Relaxed surfaces of Ti5CN4 (R-3m)

Miller indices refer to the conventional cell with roughly a = 3.0 Å, c = 36.9 Å. A slab's termination, or an adsorbate's site, needn't be the most stable one. Unless it was free, the lattice is the bulk crystal's, which may come from another functional.

A (1 0 -1 10) slab (4 C, 16 N and 20 Ti atoms), relaxed in r2SCAN:
40
Lattice="3.0074 0 0 0 15.0275 0 0 0 21.1293" pbc="T T F"
C 0 8.987 7.304
N 0 12.073 7.345
N 0 0.004 7.363
N 0 2.987 7.362
N 0 5.938 7.373
Ti 1.504 10.513 7.446
Ti 1.504 1.49 7.534
Ti 1.504 4.477 7.527
Ti 1.504 7.502 7.485
Ti 1.504 13.531 7.522
N 1.504 1.492 9.485
N 1.504 4.49 9.467
N 1.504 7.481 9.451
Ti 0 9.015 9.532
C 1.504 10.507 9.46
Ti 0 11.993 9.54
N 1.504 13.533 9.471
Ti 0 0.011 9.562
Ti 0 2.981 9.563
Ti 0 5.992 9.568
Ti 1.504 1.494 11.562
Ti 1.504 4.505 11.566
N 0 5.994 11.644
Ti 1.504 7.475 11.567
Ti 1.504 10.52 11.589
Ti 1.504 13.498 11.597
N 0 0.004 11.678
N 0 2.996 11.662
N 0 8.981 11.658
C 0 12.007 11.669
Ti 0 3.009 13.602
Ti 0 5.996 13.596
Ti 0 8.982 13.607
Ti 0 15.011 13.644
Ti 0 12 13.683
N 1.504 1.548 13.757
N 1.504 4.499 13.767
N 1.504 7.481 13.766
N 1.504 10.44 13.784
C 1.504 13.526 13.826

A (1 0 -1 10) slab with O added as an adsorbate (8 C, 32 N, 1 O and 40 Ti atoms), relaxed in r2SCAN with the first 40 atoms held:
81
Lattice="6.0147 0 0 0 15.0275 0 0 0 21.1293" pbc="T T F"
N 0 0.004 6.113
N 3.007 0.004 6.113
N 0 2.987 6.112
N 3.007 2.987 6.112
N 0 5.938 6.123
N 3.007 5.938 6.123
C 0 8.987 6.054
C 3.007 8.987 6.054
N 0 12.073 6.095
N 3.007 12.073 6.095
Ti 1.504 7.502 6.235
Ti 4.511 7.502 6.235
Ti 1.504 10.513 6.196
Ti 4.511 10.513 6.196
Ti 1.504 1.49 6.284
Ti 4.511 1.49 6.284
Ti 1.504 4.477 6.277
Ti 4.511 4.477 6.277
Ti 1.504 13.531 6.272
Ti 4.511 13.531 6.272
N 1.504 1.492 8.235
N 4.511 1.492 8.235
N 1.504 4.49 8.217
N 4.511 4.49 8.217
N 1.504 7.481 8.201
N 4.511 7.481 8.201
C 1.504 10.507 8.21
C 4.511 10.507 8.21
N 1.504 13.533 8.221
N 4.511 13.533 8.221
Ti 0 0.011 8.312
Ti 3.007 0.011 8.312
Ti 0 2.981 8.313
Ti 3.007 2.981 8.313
Ti 0 5.992 8.318
Ti 3.007 5.992 8.318
Ti 0 9.015 8.282
Ti 3.007 9.015 8.282
Ti 0 11.993 8.29
Ti 3.007 11.993 8.29
Ti 1.502 1.498 10.316
Ti 4.513 1.498 10.316
Ti 1.465 4.545 10.337
Ti 4.55 4.545 10.337
Ti 1.467 7.442 10.341
Ti 4.548 7.442 10.341
Ti 1.502 10.517 10.342
Ti 4.512 10.517 10.342
N 0 0.008 10.428
N 3.007 0.009 10.427
N 0 3 10.415
N 3.007 3.009 10.421
N 0 5.998 10.402
N 3.007 5.994 10.407
N 0 8.978 10.414
N 3.007 8.97 10.42
C 0 12.005 10.419
C 3.007 12.005 10.418
Ti 1.503 13.499 10.35
Ti 4.511 13.499 10.35
Ti 0 3.019 12.363
Ti 3.007 3 12.357
Ti 3.007 5.997 12.368
Ti 0 8.973 12.37
Ti 3.007 8.993 12.364
Ti 0 12.001 12.436
Ti 3.007 12.002 12.435
Ti 0 15.016 12.398
Ti 3.007 15.013 12.396
N 1.504 1.544 12.504
N 4.51 1.544 12.504
N 1.522 4.482 12.488
N 4.493 4.482 12.488
N 1.522 7.502 12.487
N 4.492 7.503 12.487
N 1.504 10.445 12.528
N 4.51 10.445 12.528
C 1.503 13.526 12.57
C 4.511 13.526 12.57
Ti 0 5.992 12.99
O 0 5.989 14.621

A (1 0 -1 10) slab with O added as an adsorbate (8 C, 32 N, 1 O and 40 Ti atoms), relaxed in r2SCAN with the first 40 atoms held:
81
Lattice="6.0147 0 0 0 15.0275 0 0 0 21.1293" pbc="T T F"
N 0 0.004 6.113
N 3.007 0.004 6.113
N 0 2.987 6.112
N 3.007 2.987 6.112
N 0 5.938 6.123
N 3.007 5.938 6.123
C 0 8.987 6.054
C 3.007 8.987 6.054
N 0 12.073 6.095
N 3.007 12.073 6.095
Ti 1.504 7.502 6.235
Ti 4.511 7.502 6.235
Ti 1.504 10.513 6.196
Ti 4.511 10.513 6.196
Ti 1.504 1.49 6.284
Ti 4.511 1.49 6.284
Ti 1.504 4.477 6.277
Ti 4.511 4.477 6.277
Ti 1.504 13.531 6.272
Ti 4.511 13.531 6.272
N 1.504 1.492 8.235
N 4.511 1.492 8.235
N 1.504 4.49 8.217
N 4.511 4.49 8.217
N 1.504 7.481 8.201
N 4.511 7.481 8.201
C 1.504 10.507 8.21
C 4.511 10.507 8.21
N 1.504 13.533 8.221
N 4.511 13.533 8.221
Ti 0 0.011 8.312
Ti 3.007 0.011 8.312
Ti 0 2.981 8.313
Ti 3.007 2.981 8.313
Ti 0 5.992 8.318
Ti 3.007 5.992 8.318
Ti 0 9.015 8.282
Ti 3.007 9.015 8.282
Ti 0 11.993 8.29
Ti 3.007 11.993 8.29
Ti 1.504 1.489 10.33
Ti 4.511 1.483 10.315
Ti 1.504 4.514 10.312
Ti 4.511 4.512 10.311
Ti 1.504 7.469 10.313
Ti 4.511 7.472 10.311
Ti 1.504 10.517 10.335
Ti 4.511 10.512 10.333
N 3.013 0.009 10.445
N 6.009 0.009 10.445
N 3.01 3.003 10.403
N 6.012 3.003 10.403
N 0 5.993 10.392
N 3.007 5.993 10.392
N 0 8.975 10.399
N 3.007 8.975 10.399
C 0.002 12.007 10.417
C 3.006 12.007 10.417
Ti 1.504 13.532 10.385
Ti 4.511 13.512 10.36
Ti 0.01 3.031 12.34
Ti 2.997 3.031 12.34
Ti 3.01 5.994 12.344
Ti 6.012 5.994 12.344
N 1.504 1.619 12.436
Ti 0.004 8.958 12.35
Ti 3.003 8.958 12.35
Ti 3.037 11.927 12.419
Ti 5.985 11.927 12.419
Ti 3.027 0.002 12.475
Ti 5.995 0.002 12.475
N 4.511 1.513 12.505
N 1.504 4.506 12.51
N 4.511 4.503 12.517
N 1.504 7.476 12.515
N 4.511 7.474 12.514
N 1.504 10.415 12.521
N 4.511 10.426 12.546
C 4.511 13.513 12.617
C 1.504 13.434 12.681
O 1.504 14.376 13.703

A (1 0 -1 10) slab (8 C, 32 N and 40 Ti atoms), relaxed in r2SCAN with the first 40 atoms held:
80
Lattice="6.0147 0 0 0 15.0275 0 0 0 21.1293" pbc="T T F"
N 0 0.004 6.113
N 3.007 0.004 6.113
N 0 2.987 6.112
N 3.007 2.987 6.112
N 0 5.938 6.123
N 3.007 5.938 6.123
C 0 8.987 6.054
C 3.007 8.987 6.054
N 0 12.073 6.095
N 3.007 12.073 6.095
Ti 1.504 7.502 6.235
Ti 4.511 7.502 6.235
Ti 1.504 10.513 6.196
Ti 4.511 10.513 6.196
Ti 1.504 1.49 6.284
Ti 4.511 1.49 6.284
Ti 1.504 4.477 6.277
Ti 4.511 4.477 6.277
Ti 1.504 13.531 6.272
Ti 4.511 13.531 6.272
N 1.504 1.492 8.235
N 4.511 1.492 8.235
N 1.504 4.49 8.217
N 4.511 4.49 8.217
N 1.504 7.481 8.201
N 4.511 7.481 8.201
C 1.504 10.507 8.21
C 4.511 10.507 8.21
N 1.504 13.533 8.221
N 4.511 13.533 8.221
Ti 0 0.011 8.312
Ti 3.007 0.011 8.312
Ti 0 2.981 8.313
Ti 3.007 2.981 8.313
Ti 0 5.992 8.318
Ti 3.007 5.992 8.318
Ti 0 9.015 8.282
Ti 3.007 9.015 8.282
Ti 0 11.993 8.29
Ti 3.007 11.993 8.29
Ti 1.504 1.495 10.315
Ti 4.511 1.495 10.315
Ti 1.504 4.509 10.318
Ti 4.51 4.509 10.318
Ti 1.504 7.479 10.319
Ti 4.51 7.479 10.319
Ti 1.504 10.521 10.34
Ti 4.511 10.521 10.339
Ti 1.504 13.5 10.347
Ti 4.511 13.5 10.347
N 0 0.007 10.427
N 3.007 0.007 10.427
N 0 2.997 10.412
N 3.007 2.997 10.412
N 0 5.996 10.394
N 3.007 5.996 10.394
N 0 8.982 10.406
N 3.007 8.983 10.406
C 0 12.008 10.418
C 3.007 12.008 10.418
Ti 0 5.998 12.346
Ti 3.007 5.998 12.346
Ti 0 3.012 12.354
Ti 3.007 3.012 12.354
Ti 0 8.984 12.358
Ti 3.007 8.984 12.358
Ti 0 12.004 12.434
Ti 3.007 12.003 12.434
Ti 0 15.013 12.395
Ti 3.007 15.012 12.395
N 1.504 1.549 12.51
N 4.51 1.549 12.51
N 1.503 4.502 12.518
N 4.511 4.502 12.518
N 1.503 7.486 12.518
N 4.511 7.486 12.518
N 1.503 10.442 12.536
N 4.511 10.443 12.536
C 1.503 13.527 12.576
C 4.511 13.527 12.576

A (1 0 -1 10) slab (5 C, 20 N and 25 Ti atoms), relaxed in r2SCAN:
50
Lattice="3.0074 0 0 0 15.0275 0 0 0 23.2551" pbc="T T F"
N 0 0.002 7.35
N 0 2.988 7.345
C 0 8.993 7.297
N 0 12.077 7.342
N 0 5.946 7.355
Ti 1.504 10.506 7.433
Ti 1.504 1.5 7.515
Ti 1.504 4.48 7.512
Ti 1.504 7.49 7.473
Ti 1.504 13.54 7.499
Ti 0 0.026 9.513
N 1.504 1.501 9.523
Ti 0 2.982 9.512
N 1.504 4.49 9.509
Ti 0 5.986 9.504
N 1.504 7.475 9.49
Ti 0 9.007 9.498
C 1.504 10.506 9.471
Ti 0 11.997 9.527
N 1.504 13.543 9.472
N 0 0.022 11.631
Ti 1.504 1.51 11.635
N 0 3.001 11.635
Ti 1.504 4.495 11.628
N 0 5.989 11.62
Ti 1.504 7.48 11.62
N 0 8.968 11.624
Ti 1.504 10.504 11.615
C 0 12.009 11.628
Ti 1.504 13.514 11.64
N 1.504 4.5 13.746
Ti 0 6.009 13.743
N 1.504 7.489 13.732
Ti 0 8.965 13.742
Ti 0 12.021 13.728
N 1.504 1.515 13.765
Ti 0 3.004 13.751
N 1.504 10.475 13.783
C 1.504 13.512 13.784
Ti 0 15.011 13.757
Ti 1.504 4.511 15.743
Ti 1.504 7.49 15.74
Ti 1.504 1.501 15.782
Ti 1.504 10.478 15.757
Ti 1.504 13.512 15.822
N 0 3.044 15.9
N 0 6.002 15.91
N 0 8.988 15.905
N 0 11.941 15.913
C 0 15.025 15.958

A (1 0 -1 10) slab with N8Ti10 beyond the crystal's formula (8 C, 40 N and 50 Ti atoms), relaxed in r2SCAN:
98
Lattice="6.0147 0 0 0 15.0275 0 0 0 23.2551" pbc="T T F"
C 0 9 7.23
N 3.007 0.004 7.349
N 3.007 6.004 7.308
N 3.007 12.019 7.302
N 0 0.009 7.369
N 0 2.984 7.352
N 3.007 2.989 7.356
N 0 5.969 7.355
Ti 1.428 10.617 7.433
Ti 4.587 10.617 7.433
N 0 12.045 7.352
Ti 1.504 1.503 7.515
Ti 4.51 1.503 7.515
Ti 1.514 4.482 7.515
Ti 4.501 4.482 7.515
Ti 1.429 7.392 7.48
Ti 4.586 7.392 7.48
Ti 1.517 13.555 7.506
Ti 4.498 13.555 7.506
Ti 0 0.033 9.538
Ti 3.007 0.047 9.514
N 1.498 1.503 9.528
N 4.516 1.503 9.528
Ti 0 2.972 9.509
Ti 3.007 2.969 9.522
N 1.505 4.486 9.512
N 4.51 4.486 9.512
Ti 0 5.996 9.522
Ti 3.007 5.998 9.488
N 1.504 7.472 9.492
N 4.511 7.472 9.492
Ti 0 9.008 9.462
C 1.509 10.512 9.466
C 4.506 10.512 9.466
Ti 0 12.004 9.546
Ti 3.007 11.996 9.529
N 1.506 13.553 9.475
N 4.509 13.553 9.475
Ti 3.007 9.003 9.559
N 3.007 0.022 11.643
N 0 3.005 11.641
N 3.007 3.008 11.629
Ti 1.504 4.495 11.628
Ti 4.511 4.495 11.628
N 0 5.983 11.626
N 3.007 5.986 11.614
Ti 1.496 7.473 11.603
Ti 4.519 7.473 11.603
N 0 8.968 11.612
N 3.007 8.967 11.602
Ti 1.495 10.507 11.609
Ti 4.519 10.507 11.609
C 0 12.011 11.636
C 3.007 12.007 11.619
Ti 1.512 13.511 11.646
Ti 4.503 13.511 11.646
N 0 0.023 11.653
Ti 1.511 1.517 11.652
Ti 4.503 1.517 11.652
Ti 3.007 2.994 13.733
N 1.503 4.504 13.743
N 4.512 4.504 13.743
Ti 0 6.021 13.733
Ti 3.007 6.018 13.746
N 1.509 7.488 13.727
N 4.506 7.488 13.727
Ti 0 8.944 13.741
Ti 3.007 8.957 13.717
Ti 0 12.022 13.726
Ti 3.007 12.014 13.709
Ti 0 15.015 13.696
N 1.504 1.518 13.763
N 4.511 1.518 13.763
Ti 0 2.992 13.767
N 1.501 10.465 13.78
N 4.514 10.465 13.78
C 1.499 13.506 13.789
C 4.516 13.506 13.789
Ti 3.007 15.01 13.793
Ti 1.493 4.508 15.74
Ti 4.522 4.508 15.74
Ti 1.503 7.488 15.741
Ti 4.512 7.488 15.741
Ti 1.49 10.463 15.75
Ti 4.524 10.463 15.75
Ti 1.579 1.598 15.775
Ti 4.436 1.598 15.775
Ti 1.58 13.401 15.822
Ti 4.435 13.401 15.822
N 0 2.987 15.948
N 3.007 3.021 15.9
N 0 6.002 15.899
N 3.007 6.006 15.904
N 0 8.986 15.907
N 3.007 8.981 15.886
N 3.007 11.973 15.903
N 0 11.999 15.953
C 3.007 15.018 16.025

A (1 0 -1 10) slab with CN2Ti5 beyond the crystal's formula (10 C, 38 N and 50 Ti atoms), relaxed in r2SCAN:
98
Lattice="6.0147 0 0 0 15.0275 0 0 0 23.2551" pbc="T T F"
N 3.007 3.036 7.31
N 0 5.957 7.287
C 0 8.991 7.307
C 3.007 8.953 7.265
N 0 12.076 7.338
N 3.007 12.071 7.345
N 3.007 0.004 7.358
N 0 2.981 7.374
Ti 1.513 10.532 7.437
Ti 4.502 10.532 7.437
N 0 15.024 7.366
Ti 1.52 1.495 7.518
Ti 4.495 1.495 7.518
Ti 1.43 4.395 7.505
Ti 4.585 4.395 7.505
Ti 1.433 7.544 7.463
Ti 4.582 7.544 7.463
Ti 1.5 13.539 7.499
Ti 4.515 13.539 7.499
Ti 0 0.029 9.521
Ti 3.007 0.021 9.532
N 1.503 1.498 9.528
N 4.512 1.498 9.528
Ti 3.007 2.987 9.491
N 1.503 4.483 9.509
N 4.511 4.483 9.509
Ti 0 5.982 9.465
Ti 3.007 5.985 9.549
N 1.502 7.478 9.487
N 4.512 7.478 9.487
Ti 0 9.005 9.511
Ti 3.007 9 9.479
C 1.507 10.513 9.47
C 4.508 10.513 9.47
Ti 0 11.998 9.524
Ti 3.007 12.001 9.532
N 1.502 13.545 9.475
N 4.513 13.545 9.475
Ti 0 2.988 9.553
N 0 0.021 11.641
N 3.007 0.02 11.632
N 3.007 2.998 11.641
Ti 1.504 4.495 11.628
Ti 4.511 4.495 11.628
N 0 5.992 11.614
N 3.007 5.991 11.601
Ti 1.494 7.485 11.597
Ti 4.521 7.485 11.597
N 0 8.97 11.623
N 3.007 8.969 11.614
Ti 1.507 10.505 11.61
Ti 4.508 10.505 11.61
C 0 12.011 11.629
C 3.007 12.007 11.626
Ti 1.5 13.513 11.645
Ti 4.514 13.513 11.645
Ti 1.514 1.506 11.658
Ti 4.501 1.506 11.658
N 0 2.999 11.654
Ti 0 3.005 13.706
N 1.504 4.508 13.746
N 4.511 4.508 13.746
Ti 3.007 6.003 13.702
N 1.505 7.492 13.727
N 4.51 7.492 13.727
Ti 0 8.97 13.723
Ti 3.007 8.961 13.735
Ti 0 12.017 13.723
Ti 3.007 12.02 13.731
Ti 3.007 15.013 13.744
N 1.505 1.512 13.768
N 4.51 1.512 13.768
Ti 3.007 3.008 13.79
Ti 0 6.003 13.764
N 1.506 10.473 13.78
N 4.509 10.473 13.78
C 1.5 13.505 13.785
C 4.515 13.505 13.785
Ti 0 15.018 13.776
Ti 1.488 7.495 15.737
Ti 4.527 7.495 15.737
Ti 1.574 1.446 15.792
Ti 4.44 1.446 15.792
Ti 1.578 4.595 15.75
Ti 4.437 4.595 15.75
Ti 1.508 10.479 15.756
Ti 4.507 10.479 15.756
Ti 1.495 13.486 15.818
Ti 4.52 13.486 15.818
C 3.007 0 15.948
N 0 5.955 15.945
N 3.007 6.01 15.881
N 0 8.986 15.897
N 3.007 8.994 15.889
N 0 11.947 15.91
N 3.007 11.942 15.918
C 0 0.037 15.991
N 3.007 3.034 15.969

A (1 0 -1 10) slab with N16Ti20 beyond the crystal's formula (6 C, 40 N and 50 Ti atoms), relaxed in r2SCAN:
96
Lattice="6.0147 0 0 0 15.0275 0 0 0 23.2551" pbc="T T F"
C 6.001 9.012 7.232
N 0.003 2.989 7.346
N 3.005 2.99 7.344
N 3.008 6.015 7.311
N 0.007 12.048 7.32
N 3.023 12.014 7.297
N 0.006 0.017 7.365
N 3.007 0.009 7.355
N 6.01 5.988 7.362
Ti 4.601 10.626 7.421
Ti 1.505 1.518 7.515
Ti 4.516 1.52 7.514
Ti 1.512 4.472 7.519
Ti 4.495 4.484 7.517
Ti 1.429 7.393 7.472
Ti 4.584 7.426 7.492
Ti 1.438 10.611 7.452
Ti 1.521 13.549 7.48
Ti 4.503 13.521 7.515
Ti 0.001 0.016 9.535
Ti 3.015 0.025 9.527
N 1.505 1.502 9.512
N 4.516 1.498 9.519
Ti 3.021 2.989 9.517
Ti 6.006 2.987 9.513
N 1.503 4.493 9.518
N 4.51 4.499 9.518
Ti 3.008 6.017 9.495
Ti 6.004 6.011 9.525
N 1.498 7.488 9.506
N 4.508 7.494 9.51
Ti 0.038 8.969 9.485
C 1.514 10.509 9.474
Ti 0.045 12.069 9.519
Ti 2.963 12.058 9.505
N 1.513 13.535 9.479
N 4.513 13.539 9.498
Ti 2.967 8.954 9.551
Ti 4.507 13.501 11.505
Ti 1.511 1.506 11.632
Ti 4.511 1.511 11.645
N 0.006 2.999 11.639
N 3.006 3.001 11.628
Ti 1.504 4.495 11.628
Ti 4.511 4.495 11.628
N 0.002 5.99 11.627
N 3.002 5.992 11.616
Ti 1.496 7.485 11.623
Ti 4.511 7.48 11.61
N 3.011 8.978 11.6
N 6.006 8.979 11.605
Ti 1.498 10.518 11.572
C 3.028 12.006 11.622
C 5.994 12.012 11.634
N 3.017 0.011 11.65
N 6.011 0.012 11.655
Ti 1.509 13.5 11.684
Ti 4.515 10.517 11.751
Ti 0.04 0.036 13.704
N 1.509 1.502 13.749
N 4.514 1.496 13.745
Ti 3.018 2.979 13.73
N 1.504 4.497 13.737
N 4.512 4.491 13.737
Ti 3.017 6.003 13.742
Ti 6.001 6.002 13.738
N 1.503 7.489 13.743
N 4.506 7.492 13.736
Ti 3.007 8.974 13.72
Ti 6.007 8.966 13.728
Ti 2.962 11.949 13.736
Ti 2.969 0.022 13.77
Ti 6.014 2.974 13.76
N 1.494 10.483 13.777
N 4.509 10.479 13.757
Ti 0.044 11.96 13.75
C 1.493 13.509 13.781
Ti 1.495 4.519 15.736
Ti 4.527 4.506 15.738
Ti 1.502 7.472 15.741
Ti 4.507 7.471 15.741
Ti 4.519 10.497 15.74
Ti 1.578 1.597 15.783
Ti 4.438 1.564 15.763
Ti 1.487 10.469 15.775
Ti 1.57 13.407 15.803
Ti 4.421 13.392 15.835
N 3.012 3.002 15.894
N 6.014 2.975 15.945
N 0.003 6.001 15.911
N 3.004 6.001 15.909
N 0 8.981 15.9
N 3.001 8.974 15.89
N 3 11.97 15.935
N 5.999 12.004 15.958
C 3.021 15.006 16.023
